Relaxed crystal structures

TiRh (Pm-3m), relaxed in PBE:
{"group": "Pm-3m", "cell": {"a": 3.11}, "sites": [["Ti", "1a", 0, 0, 0], ["Rh", "1b", 0.5, 0.5, 0.5]]}

Ti2Rh (I4/mcm), relaxed in PBE:
{"group": "I4/mcm", "cell": {"a": 6.069, "c": 5.407}, "sites": [["Rh", "4a", 0, 0, 0.25], ["Ti", "8h", 0.1631, 0.6631, 0]]}

Ti7Rh9 (Pm-3m), relaxed in PBE:
{"group": "Pm-3m", "cell": {"a": 6.202}, "sites": [["Rh", "1a", 0, 0, 0], ["Ti", "1b", 0.5, 0.5, 0.5], ["Ti", "3c", 0, 0.5, 0.5], ["Ti", "3d", 0.5, 0, 0], ["Rh", "8g", 0.2571, 0.2571, 0.2571]]}

Ti9Rh7 (Pm-3m), relaxed in PBE:
{"group": "Pm-3m", "cell": {"a": 6.228}, "sites": [["Ti", "1a", 0, 0, 0], ["Rh", "1b", 0.5, 0.5, 0.5], ["Rh", "3c", 0, 0.5, 0.5], ["Rh", "3d", 0.5, 0, 0], ["Ti", "8g", 0.2494, 0.2494, 0.2494]]}

Ti3Rh (Fm-3m), relaxed in PBE:
{"group": "Fm-3m", "cell": {"a": 6.316}, "sites": [["Rh", "4a", 0, 0, 0], ["Ti", "4b", 0.5, 0.5, 0.5], ["Ti", "8c", 0.25, 0.25, 0.25]]}

Ti5Rh3 (Im-3m), relaxed in PBE:
{"group": "Im-3m", "cell": {"a": 6.24}, "sites": [["Ti", "2a", 0, 0, 0], ["Rh", "6b", 0, 0.5, 0.5], ["Ti", "8c", 0.25, 0.25, 0.25]]}
